Relaxed structures: P-3m1 Ge2Sb2Te5(0001) on Fm-3m PbSe(100)

6 cells of Ge2Sb2Te5(0001) on 5 of PbSe(100), with [11-20] along [011]; the film is strained by +2.4% and −1.5% in the plane and −0.2% along its normal. The learned potential PET-MAD placed the film on the substrate, for up to three pairs of terminations. DFT then relaxed up to 6 Å on each side of the interface, with the rest of the substrate held and the rest of the film rigid, and the same atoms of each slab alone.

The interface (24 Ge, 40 Pb, 24 Sb, 40 Se and 60 Te atoms), relaxed in r2SCAN+rVV10:
188
Lattice="4.3452 0 0 0 21.726 0 0 0 71.68" pbc="T T F"
Pb 2.167 2.171 7.728
Se 4.343 4.338 7.707
Pb 2.167 6.516 7.728
Se 4.343 8.683 7.707
Pb 2.167 10.861 7.728
Se 4.343 13.028 7.707
Pb 2.167 15.206 7.728
Se 4.343 17.373 7.707
Pb 2.167 19.552 7.728
Se 4.343 21.718 7.707
Pb 4.342 0 10.605
Se 2.168 2.169 10.613
Pb 4.342 4.345 10.605
Se 2.168 6.514 10.613
Pb 4.342 8.69 10.605
Se 2.168 10.859 10.613
Pb 4.342 13.035 10.605
Se 2.168 15.204 10.613
Pb 4.342 17.381 10.605
Se 2.168 19.55 10.613
Se 0 0 13.814
Pb 2.173 2.173 13.814
Se 0 4.345 13.814
Pb 2.173 6.518 13.814
Se 0 8.69 13.814
Pb 2.173 10.863 13.814
Se 0 13.036 13.814
Pb 2.173 15.208 13.814
Se 0 17.381 13.814
Pb 2.173 19.553 13.814
Pb 0 0 16.887
Se 2.173 2.173 16.887
Pb 0 4.345 16.887
Se 2.173 6.518 16.887
Pb 0 8.69 16.887
Se 2.173 10.863 16.887
Pb 0 13.036 16.887
Se 2.173 15.208 16.887
Pb 0 17.381 16.887
Se 2.173 19.553 16.887
Se 0 0 19.959
Pb 2.173 2.173 19.959
Se 0 4.345 19.959
Pb 2.173 6.518 19.959
Se 0 8.69 19.959
Pb 2.173 10.863 19.959
Se 0 13.036 19.959
Pb 2.173 15.208 19.959
Se 0 17.381 19.959
Pb 2.173 19.553 19.959
Pb 0 0 23.032
Se 2.173 2.173 23.032
Pb 0 4.345 23.032
Se 2.173 6.518 23.032
Pb 0 8.69 23.032
Se 2.173 10.863 23.032
Pb 0 13.036 23.032
Se 2.173 15.208 23.032
Pb 0 17.381 23.032
Se 2.173 19.553 23.032
Pb 2.157 2.172 26.184
Se 4.332 4.349 26.223
Pb 2.163 6.521 26.212
Se 4.329 8.696 26.217
Pb 2.159 10.862 26.199
Se 4.334 13.035 26.157
Pb 2.161 15.208 26.199
Se 4.33 17.375 26.204
Pb 2.162 19.544 26.208
Se 4.332 21.719 26.211
Se 2.13 2.167 29.075
Pb 4.326 4.346 29.138
Se 2.178 6.525 29.121
Pb 4.342 8.7 29.139
Se 2.147 10.877 29.123
Pb 4.32 13.034 29.084
Se 2.151 15.197 29.121
Pb 4.342 17.37 29.133
Se 2.176 19.541 29.123
Pb 4.329 21.716 29.124
Te 3.012 2.294 32.498
Te 0.757 5.888 32.495
Te 2.992 9.504 32.467
Te 0.797 13.166 32.479
Te 2.979 16.824 32.46
Te 0.775 20.447 32.484
Sb 0.677 1.12 34.24
Sb 2.897 4.71 34.196
Sb 0.656 8.327 34.214
Sb 2.898 11.948 34.168
Sb 0.667 15.612 34.191
Sb 2.89 19.233 34.171
Te 0.77 3.587 36.23
Te 2.98 7.202 36.211
Te 0.793 10.823 36.177
Te 2.979 14.443 36.164
Te 0.788 18.07 36.183
Te 2.986 21.688 36.219
Ge 2.803 2.41 37.881
Ge 0.63 6.031 37.881
Ge 2.803 9.652 37.881
Ge 0.63 13.273 37.881
Ge 2.803 16.894 37.881
Ge 0.63 20.515 37.881
Te 0.783 1.196 39.597
Te 2.956 4.817 39.597
Te 0.783 8.438 39.597
Te 2.956 12.059 39.597
Te 0.783 15.68 39.597
Te 2.956 19.301 39.597
Ge 2.802 -0.001 41.323
Ge 0.629 3.62 41.323
Ge 2.802 7.241 41.323
Ge 0.629 10.862 41.323
Ge 2.802 14.483 41.323
Ge 0.629 18.104 41.323
Te 2.931 2.42 42.977
Te 0.759 6.041 42.977
Te 2.931 9.662 42.977
Te 0.759 13.283 42.977
Te 2.931 16.904 42.977
Te 0.759 20.525 42.977
Sb 0.666 1.226 45.004
Sb 2.839 4.847 45.004
Sb 0.666 8.468 45.004
Sb 2.839 12.089 45.004
Sb 0.666 15.71 45.004
Sb 2.839 19.331 45.004
Te 2.917 0.03 46.696
Te 0.744 3.651 46.696
Te 2.917 7.272 46.696
Te 0.744 10.893 46.696
Te 2.917 14.514 46.696
Te 0.744 18.135 46.696
Te 2.918 2.355 49.806
Te 0.745 5.976 49.806
Te 2.918 9.597 49.806
Te 0.745 13.218 49.806
Te 2.918 16.839 49.806
Te 0.745 20.46 49.806
Sb 0.668 1.175 51.498
Sb 2.841 4.796 51.498
Sb 0.668 8.418 51.498
Sb 2.841 12.039 51.498
Sb 0.668 15.659 51.498
Sb 2.841 19.28 51.498
Te 0.761 3.596 53.526
Te 2.933 7.217 53.526
Te 0.761 10.838 53.526
Te 2.933 14.459 53.526
Te 0.761 18.08 53.526
Te 2.933 21.701 53.526
Ge 2.803 2.41 55.179
Ge 0.63 6.031 55.179
Ge 2.803 9.652 55.179
Ge 0.63 13.273 55.179
Ge 2.803 16.894 55.179
Ge 0.63 20.515 55.179
Te 0.783 1.196 56.894
Te 2.956 4.817 56.894
Te 0.783 8.438 56.894
Te 2.956 12.059 56.894
Te 0.783 15.68 56.894
Te 2.956 19.301 56.894
Ge 2.802 -0.001 58.62
Ge 0.629 3.62 58.62
Ge 2.802 7.241 58.62
Ge 0.629 10.862 58.62
Ge 2.802 14.483 58.62
Ge 0.629 18.104 58.62
Te 2.942 2.447 60.279
Te 0.77 6.068 60.279
Te 2.942 9.689 60.279
Te 0.77 13.31 60.279
Te 2.942 16.931 60.279
Te 0.77 20.552 60.279
Sb 0.679 1.285 62.283
Sb 2.852 4.906 62.283
Sb 0.679 8.527 62.283
Sb 2.852 12.148 62.283
Sb 0.679 15.769 62.283
Sb 2.852 19.39 62.283
Te 2.94 0.102 63.977
Te 0.767 3.723 63.977
Te 2.94 7.344 63.977
Te 0.767 10.965 63.977
Te 2.94 14.586 63.977
Te 0.767 18.207 63.977

The strained slab of P-3m1 Ge2Sb2Te5(0001) alone (24 Ge, 24 Sb and 60 Te atoms), relaxed in r2SCAN+rVV10:
108
Lattice="4.3452 0 0 0 21.726 0 0 0 44.8" pbc="T T F"
Te 2.976 2.307 6.652
Te 0.804 5.927 6.653
Te 2.976 9.549 6.652
Te 0.803 13.169 6.652
Te 2.976 16.79 6.653
Te 0.803 20.412 6.652
Sb 0.695 1.112 8.353
Sb 2.868 4.732 8.353
Sb 0.696 8.354 8.353
Sb 2.868 11.975 8.353
Sb 0.695 15.595 8.353
Sb 2.868 19.217 8.353
Te 0.804 3.588 10.356
Te 2.977 7.209 10.355
Te 0.804 10.83 10.356
Te 2.977 14.451 10.356
Te 0.804 18.072 10.355
Te 2.977 21.693 10.355
Ge 2.815 2.415 12.036
Ge 0.642 6.036 12.036
Ge 2.815 9.657 12.036
Ge 0.642 13.278 12.036
Ge 2.815 16.899 12.036
Ge 0.642 20.52 12.036
Te 0.795 1.201 13.752
Te 2.968 4.822 13.752
Te 0.795 8.443 13.752
Te 2.968 12.064 13.752
Te 0.795 15.685 13.752
Te 2.968 19.306 13.752
Ge 2.814 0.004 15.478
Ge 0.641 3.625 15.478
Ge 2.814 7.246 15.478
Ge 0.641 10.867 15.478
Ge 2.814 14.488 15.478
Ge 0.641 18.109 15.478
Te 2.944 2.425 17.132
Te 0.771 6.046 17.132
Te 2.944 9.667 17.132
Te 0.771 13.288 17.132
Te 2.944 16.909 17.132
Te 0.771 20.53 17.132
Sb 0.678 1.231 19.159
Sb 2.851 4.852 19.159
Sb 0.678 8.473 19.159
Sb 2.851 12.094 19.159
Sb 0.678 15.715 19.159
Sb 2.851 19.336 19.159
Te 2.929 0.035 20.851
Te 0.757 3.656 20.851
Te 2.929 7.277 20.851
Te 0.757 10.898 20.851
Te 2.929 14.519 20.851
Te 0.757 18.14 20.851
Te 2.93 2.36 23.961
Te 0.758 5.981 23.961
Te 2.93 9.602 23.961
Te 0.758 13.223 23.961
Te 2.93 16.844 23.961
Te 0.758 20.465 23.961
Sb 0.68 1.18 25.653
Sb 2.853 4.801 25.653
Sb 0.68 8.422 25.653
Sb 2.853 12.043 25.653
Sb 0.68 15.664 25.653
Sb 2.853 19.285 25.653
Te 0.773 3.6 27.681
Te 2.945 7.221 27.681
Te 0.773 10.842 27.681
Te 2.945 14.463 27.681
Te 0.773 18.084 27.681
Te 2.945 21.705 27.681
Ge 2.815 2.415 29.334
Ge 0.642 6.036 29.334
Ge 2.815 9.657 29.334
Ge 0.642 13.278 29.334
Ge 2.815 16.899 29.334
Ge 0.642 20.52 29.334
Te 0.795 1.201 31.049
Te 2.968 4.822 31.049
Te 0.795 8.443 31.049
Te 2.968 12.064 31.049
Te 0.795 15.685 31.049
Te 2.968 19.306 31.049
Ge 2.814 0.004 32.775
Ge 0.641 3.625 32.775
Ge 2.814 7.246 32.775
Ge 0.641 10.867 32.775
Ge 2.814 14.488 32.775
Ge 0.641 18.109 32.775
Te 2.955 2.452 34.434
Te 0.782 6.073 34.434
Te 2.955 9.694 34.434
Te 0.782 13.315 34.434
Te 2.955 16.936 34.434
Te 0.782 20.557 34.434
Sb 0.692 1.29 36.438
Sb 2.864 4.911 36.438
Sb 0.692 8.532 36.438
Sb 2.864 12.153 36.438
Sb 0.692 15.774 36.438
Sb 2.864 19.395 36.438
Te 2.952 0.107 38.132
Te 0.779 3.728 38.132
Te 2.952 7.349 38.132
Te 0.779 10.97 38.132
Te 2.952 14.591 38.132
Te 0.779 18.212 38.132
